Relaxed structures: R3c BiFeO3(11-20) on Fm-3m CeO2(110)

1 cell of BiFeO3(11-20) on 2 of CeO2(110), with [1-10-1] along [001]; the film is strained by −2.5% and −3.2% in the plane and +1.9% along its normal. The learned potential PET-MAD placed the film on the substrate, for up to three pairs of terminations. DFT then relaxed up to 6 Å on each side of the interface, with the rest of the substrate held and the rest of the film rigid, and the same atoms of each slab alone.

The strained slab of R3c BiFeO3(11-20) alone (14 Bi, 14 Fe and 42 O atoms), relaxed in r2SCAN+rVV10:
70
Lattice="0 5.4222 0 -7.6681 0 0 0 0 33.6" pbc="T T F"
O -3.757 1.281 6.937
Bi -5.458 2.37 6.887
O -4.184 3.815 7.728
O -6.131 0.721 8.074
Fe -4.103 0.17 8.523
Bi -2.357 2.907 8.562
O -1.989 5.19 8.573
Fe -0.144 0.152 8.819
O -3.856 1.793 9.683
O -7.234 4.127 9.793
O -0.193 1.327 10.238
O -4.216 4.68 10.268
O -2.051 3.275 10.782
Fe -4.061 2.926 11.269
Fe -0.174 2.894 11.268
Bi -2.322 0.054 11.359
Bi -6.141 5.372 11.396
O -5.897 3.128 11.79
O -0.371 4.614 12.482
O -3.586 1.626 12.65
O -3.574 4.309 12.839
O -0.315 1.918 13.01
O -5.908 0.476 13.775
Fe -4.048 0.233 14.181
Fe -0.213 0.233 14.154
Bi -6.137 2.723 14.169
Bi -2.303 2.724 14.166
O -2.073 0.48 14.557
O -4.148 1.918 15.324
O -7.472 4.346 15.491
O -7.474 1.636 15.675
O -4.149 4.63 15.843
O -2.074 3.187 16.608
Bi -6.137 0.012 16.998
Bi -2.303 0.012 17.001
Fe -4.047 2.944 16.986
Fe -0.214 2.945 17.013
O -5.907 3.191 17.389
O -0.314 4.63 18.156
O -3.638 1.635 18.323
O -3.64 4.348 18.507
O -0.315 1.918 18.675
O -5.908 0.476 19.44
Fe -4.048 0.233 19.846
Fe -0.213 0.233 19.818
Bi -6.137 2.723 19.834
Bi -2.303 2.724 19.831
O -2.073 0.48 20.222
O -4.148 1.918 20.988
O -7.472 4.346 21.155
O -7.463 1.616 21.31
O -4.194 4.647 21.503
O -2.11 3.175 22.247
Bi -6.177 0.007 22.612
Fe -4.026 2.943 22.646
Bi -2.302 0.029 22.652
Fe -0.247 2.918 22.664
O -5.886 3.185 23.023
O -0.339 4.596 23.701
O -3.651 1.542 23.894
O -0.309 1.872 24.231
O -3.609 4.309 24.255
O -6.064 0.309 25.385
Fe -4.059 0.292 25.367
Bi -6.084 2.588 25.378
Fe -0.205 5.135 25.507
Bi -2.142 2.519 25.664
O -1.819 0.425 25.973
O -0.05 3.548 26.474
O -4.066 1.682 26.551

The interface (14 Bi, 20 Ce, 14 Fe and 82 O atoms), relaxed in r2SCAN+rVV10:
130
Lattice="0 5.4222 0 -7.6681 0 0 0 0 51.84" pbc="T T F"
O -3.834 1.415 6.645
O 0 1.415 6.645
O -3.843 3.987 6.649
O -0.008 3.987 6.649
Ce -5.75 2.706 6.773
Ce -1.916 2.706 6.773
Ce -3.833 5.419 8.409
Ce 0.001 5.419 8.409
O -5.748 1.36 8.52
O -1.915 1.36 8.52
O -5.751 4.057 8.521
O -1.917 4.057 8.521
O -3.833 1.354 10.437
O 0.001 1.354 10.437
O -3.835 4.06 10.435
O -0.001 4.06 10.435
Ce -5.751 2.711 10.481
Ce -1.917 2.711 10.481
Ce -3.834 0 12.345
Ce 0 0 12.345
O -5.751 1.355 12.345
O -1.917 1.355 12.345
O -5.751 4.067 12.345
O -1.917 4.067 12.345
O -3.834 1.355 14.262
O 0 1.355 14.262
Ce -5.751 2.711 14.262
Ce -1.917 2.711 14.262
O -3.834 4.067 14.262
O 0 4.067 14.262
Ce -3.834 0 16.179
Ce 0 0 16.179
O -5.751 1.355 16.179
O -1.917 1.355 16.179
O -5.751 4.067 16.179
O -1.917 4.067 16.179
O -3.834 1.355 18.096
O 0 1.355 18.096
Ce -5.751 2.711 18.096
Ce -1.917 2.711 18.096
O -3.834 4.067 18.096
O 0 4.067 18.096
Ce -3.825 0.002 19.997
Ce -0.012 0.002 19.994
O -1.921 1.339 20.016
O -5.751 1.353 19.998
O -1.918 4.048 20
O -5.753 4.073 20.037
O -3.835 1.386 21.906
O -0.008 1.389 21.895
Ce -5.751 2.735 21.965
Ce -1.924 2.678 21.999
O -3.763 4.1 21.958
O -0.073 4.097 21.959
Ce -7.597 0.037 23.736
O -5.741 4.176 23.723
Ce -3.92 0.032 23.755
O -5.76 1.365 23.759
O -1.925 1.272 23.854
O -1.935 4.022 24.041
O -7.646 4.598 25.904
O -3.817 4.582 25.995
Bi -1.898 3.609 26.13
O -5.686 0.976 26.641
Bi -5.739 3.097 27.09
O -1.849 0.37 27.339
Fe -7.56 0.49 27.326
Fe -3.809 0.562 27.34
O -4.024 2.281 28.243
O -7.254 2.022 28.476
O -7.044 4.667 28.623
O -3.998 4.998 28.932
O -1.8 3.544 29.606
Fe -3.716 3.216 29.915
Bi -1.968 0.273 30.037
Fe -7.625 3.222 29.955
Bi -5.8 0.305 30.122
O -5.611 3.536 30.479
O -0.113 4.968 31.197
O -3.324 1.946 31.32
O -3.306 4.675 31.508
O -0.039 2.26 31.692
O -5.631 0.818 32.457
Fe -7.605 0.574 32.836
Bi -2.026 3.065 32.848
Fe -3.771 0.575 32.863
Bi -5.861 3.064 32.851
O -1.797 0.821 33.239
O -3.872 2.26 34.006
O -7.196 4.688 34.173
O -7.198 1.978 34.357
O -3.873 4.971 34.525
O -1.798 3.529 35.29
Bi -5.861 0.354 35.68
Bi -2.027 0.353 35.683
Fe -7.605 3.286 35.696
Fe -3.771 3.285 35.668
O -5.631 3.533 36.071
O -0.038 4.971 36.838
O -3.362 1.976 37.005
O -3.364 4.689 37.189
O -0.039 2.26 37.357
O -5.631 0.818 38.122
Fe -7.605 0.574 38.5
Fe -3.771 0.575 38.528
Bi -5.861 3.064 38.516
Bi -2.026 3.065 38.513
O -1.797 0.821 38.904
O -3.872 2.26 39.67
O -7.196 4.688 39.838
O -7.184 1.971 40.022
O -3.921 4.955 40.146
O -1.778 3.496 40.862
Bi -1.947 0.341 41.205
Bi -5.834 0.342 41.325
Fe -7.602 3.234 41.403
Fe -3.757 3.26 41.354
O -5.641 3.561 41.81
O -0.142 4.962 42.401
O -3.136 4.644 42.671
O -3.417 2.022 42.805
O -0.211 2.199 43.047
O -5.559 0.351 43.759
Fe -3.689 0.402 44.038
Fe -0.246 0.577 44.017
Bi -2.092 3.171 44.251
Bi -5.858 3.676 44.39
O -2.028 0.988 44.745
O -3.915 4.257 45.188
O -7.508 4.713 45.233

The strained slab of R3c BiFeO3(11-20) alone (14 Bi, 14 Fe and 42 O atoms), relaxed in r2SCAN+rVV10:
70
Lattice="0 5.4222 0 -7.6681 0 0 0 0 33.6" pbc="T T F"
O -0.045 4.248 7.237
O -3.783 4.337 7.359
O -5.715 0.921 7.708
Bi -1.923 3.54 8.139
Bi -5.78 3.131 8.162
Fe -7.485 0.386 8.327
Fe -3.926 0.487 8.403
O -1.837 0.307 8.577
O -4.03 2.19 9.428
O -7.279 1.924 9.636
O -6.947 4.606 9.724
O -4.023 4.979 10.085
O -1.793 3.552 10.544
Bi -1.992 0.312 11.14
Fe -7.581 3.197 11.077
Fe -3.782 3.206 11.052
Bi -5.827 0.338 11.206
O -5.628 3.5 11.633
O -0.142 4.929 12.285
O -3.308 1.926 12.434
O -3.267 4.622 12.616
O -0.034 2.213 12.806
O -5.627 0.771 13.571
Fe -7.6 0.528 13.95
Fe -3.767 0.528 13.977
Bi -5.856 3.018 13.965
Bi -2.022 3.018 13.962
O -1.793 0.775 14.353
O -3.867 2.213 15.12
O -7.191 4.641 15.287
O -7.193 1.931 15.47
O -3.868 4.924 15.639
O -1.793 3.482 16.404
Bi -5.856 0.307 16.794
Bi -2.022 0.306 16.797
Fe -7.601 3.239 16.809
Fe -3.766 3.239 16.782
O -5.627 3.486 17.185
O -0.033 4.924 17.952
O -3.357 1.93 18.119
O -3.359 4.642 18.303
O -0.034 2.213 18.471
O -5.627 0.771 19.236
Fe -7.6 0.528 19.614
Fe -3.767 0.528 19.642
Bi -5.856 3.018 19.63
Bi -2.022 3.018 19.627
O -1.793 0.775 20.018
O -3.867 2.213 20.784
O -7.191 4.641 20.951
O -7.179 1.924 21.136
O -3.917 4.908 21.26
O -1.773 3.45 21.976
Bi -1.942 0.294 22.319
Bi -5.83 0.296 22.439
Fe -7.597 3.188 22.517
Fe -3.752 3.213 22.468
O -5.637 3.514 22.924
O -0.137 4.915 23.515
O -3.131 4.597 23.785
O -3.413 1.975 23.919
O -0.207 2.153 24.161
O -5.554 0.304 24.873
Fe -0.241 0.53 25.131
Fe -3.684 0.355 25.152
Bi -2.087 3.124 25.365
Bi -5.853 3.63 25.504
O -2.024 0.941 25.859
O -3.91 4.211 26.302
O -7.503 4.667 26.347

The interface (14 Bi, 20 Ce, 14 Fe and 82 O atoms), relaxed in r2SCAN+rVV10:
130
Lattice="0 5.4222 0 -7.6681 0 0 0 0 51.84" pbc="T T F"
O -3.834 1.415 6.52
O 0 1.415 6.52
O -3.843 3.987 6.524
O -0.008 3.987 6.524
Ce -5.75 2.706 6.648
Ce -1.916 2.706 6.648
Ce -3.833 5.419 8.284
Ce 0.001 5.419 8.284
O -5.748 1.36 8.395
O -1.915 1.36 8.395
O -5.751 4.057 8.395
O -1.917 4.057 8.395
O -3.833 1.354 10.312
O 0.001 1.354 10.312
O -3.835 4.06 10.31
O -0.001 4.06 10.31
Ce -5.751 2.711 10.356
Ce -1.917 2.711 10.356
Ce -3.834 0 12.22
Ce 0 0 12.22
O -5.751 1.355 12.22
O -1.917 1.355 12.22
O -5.751 4.067 12.22
O -1.917 4.067 12.22
O -3.834 1.355 14.137
O 0 1.355 14.137
Ce -5.751 2.711 14.137
Ce -1.917 2.711 14.137
O -3.834 4.067 14.137
O 0 4.067 14.137
Ce -3.834 0 16.054
Ce 0 0 16.054
O -5.751 1.355 16.054
O -1.917 1.355 16.054
O -5.751 4.067 16.054
O -1.917 4.067 16.054
O -3.834 1.355 17.971
O 0 1.355 17.971
Ce -5.751 2.711 17.971
Ce -1.917 2.711 17.971
O -3.834 4.067 17.971
O 0 4.067 17.971
O -5.755 1.371 19.873
O -1.914 1.351 19.913
O -5.753 4.08 19.898
O -1.918 4.069 19.88
Ce -7.662 5.419 19.876
Ce -3.842 5.42 19.874
O -7.599 1.321 21.835
O -3.902 1.321 21.815
O -3.835 4.034 21.795
O -0.005 4.04 21.798
Ce -5.753 2.727 21.869
Ce -1.917 2.686 21.855
O -1.927 1.221 23.555
Ce -3.767 5.383 23.626
Ce -0.075 5.388 23.642
O -1.919 4.038 23.719
O -5.724 1.35 23.847
O -5.761 4.085 23.781
O -0.045 1.217 25.643
O -3.78 1.072 25.706
Bi -5.734 2.06 25.863
Bi -1.923 1.981 26.72
O -1.846 5.19 26.711
O -5.76 0.005 26.992
Fe -3.833 5.205 27.297
Fe -7.662 5.293 27.313
O -0.403 1.4 28.325
O -3.393 1.143 28.503
O -3.429 3.833 28.463
O -0.124 4.137 28.776
O -5.694 2.689 29.545
Fe -7.621 2.406 29.846
Fe -3.844 2.408 29.854
Bi -5.851 4.862 30.006
Bi -2.032 4.883 29.952
O -1.848 2.732 30.382
O -4 4.157 31.102
O -7.199 1.121 31.244
O -7.195 3.858 31.413
O -3.925 1.446 31.599
O -1.85 0.004 32.364
Fe -3.823 5.183 32.742
Bi -5.913 2.252 32.755
Bi -2.079 2.251 32.758
Fe -7.658 5.184 32.77
O -5.683 0.008 33.146
O -0.09 1.446 33.913
O -3.414 3.874 34.08
O -3.416 1.164 34.264
O -0.091 4.158 34.431
O -5.684 2.715 35.197
Fe -7.657 2.472 35.575
Fe -3.823 2.473 35.602
Bi -5.913 4.962 35.59
Bi -2.079 4.963 35.587
O -1.849 2.719 35.978
O -3.924 4.158 36.745
O -7.248 1.163 36.912
O -7.25 3.875 37.096
O -3.925 1.446 37.264
O -1.85 0.004 38.029
Bi -5.913 2.252 38.419
Bi -2.079 2.251 38.422
Fe -7.658 5.184 38.435
Fe -3.823 5.183 38.407
O -5.683 0.008 38.811
O -0.09 1.446 39.577
O -3.414 3.874 39.745
O -3.416 1.147 39.892
O -0.103 4.165 40.078
O -5.665 2.736 40.782
Fe -7.641 2.491 41.227
Fe -3.801 2.46 41.248
Bi -2.038 4.938 41.202
Bi -5.81 4.952 41.163
O -1.846 2.706 41.63
O -3.942 4.141 42.434
O -7.104 1.154 42.475
O -4.13 1.438 42.793
O -7.179 3.775 42.755
O -1.808 5.418 43.567
Fe -7.597 5.278 43.823
Fe -3.95 5.301 43.909
Bi -5.915 2.16 44.166
Bi -2.061 2.066 44.324
O -5.775 5.341 44.444
O -0.153 1.379 45.056
O -3.463 0.927 45.37

The strained slab of R3c BiFeO3(11-20) alone (14 Bi, 14 Fe and 42 O atoms), relaxed in r2SCAN+rVV10:
70
Lattice="0 5.4222 0 -7.6681 0 0 0 0 33.6" pbc="T T F"
O -7.462 1.453 7.16
O -3.905 1.482 7.251
O -1.867 5.331 7.811
Bi -5.723 2.239 8.115
Bi -1.917 2.187 8.083
Fe -0.056 5.375 8.414
Fe -3.714 5.301 8.454
O -5.702 0.08 8.622
O -3.312 3.803 9.574
O -0.506 1.305 9.712
O -3.324 1.086 9.883
O -0.142 4.09 9.868
O -5.674 2.66 10.62
Fe -7.658 2.447 11.109
Fe -3.795 2.46 11.122
Bi -5.869 4.919 11.147
Bi -1.984 4.95 11.12
O -1.85 2.738 11.638
O -4.014 4.19 12.262
O -7.166 1.141 12.464
O -7.194 3.862 12.594
O -3.919 1.461 12.811
O -1.843 0.019 13.576
Bi -5.907 2.266 13.967
Bi -2.073 2.265 13.97
Fe -7.651 5.198 13.982
Fe -3.817 5.198 13.954
O -5.677 0.022 14.358
O -0.084 1.461 15.124
O -3.408 3.889 15.291
O -3.41 1.179 15.475
O -0.085 4.172 15.643
O -5.677 2.73 16.408
Fe -7.651 2.487 16.786
Fe -3.817 2.487 16.814
Bi -5.907 4.976 16.802
Bi -2.072 4.977 16.799
O -1.843 2.734 17.19
O -3.918 4.172 17.957
O -7.242 1.177 18.124
O -7.244 3.89 18.307
O -3.919 1.461 18.475
O -1.843 0.019 19.24
Bi -5.907 2.266 19.631
Bi -2.073 2.265 19.634
Fe -7.651 5.198 19.646
Fe -3.817 5.198 19.619
O -5.677 0.022 20.022
O -0.084 1.461 20.789
O -3.408 3.889 20.956
O -3.409 1.162 21.103
O -0.097 4.179 21.289
O -5.659 2.751 21.994
Fe -7.635 2.506 22.439
Bi -5.804 4.967 22.375
Bi -2.032 4.952 22.414
Fe -3.795 2.474 22.46
O -1.84 2.721 22.842
O -3.936 4.156 23.645
O -7.098 1.169 23.687
O -4.123 1.452 24.005
O -7.173 3.79 23.967
O -1.802 0.01 24.779
Fe -7.591 5.292 25.034
Fe -3.944 5.315 25.12
Bi -5.909 2.175 25.378
Bi -2.055 2.08 25.536
O -5.768 5.355 25.655
O -0.147 1.393 26.268
O -3.457 0.941 26.581
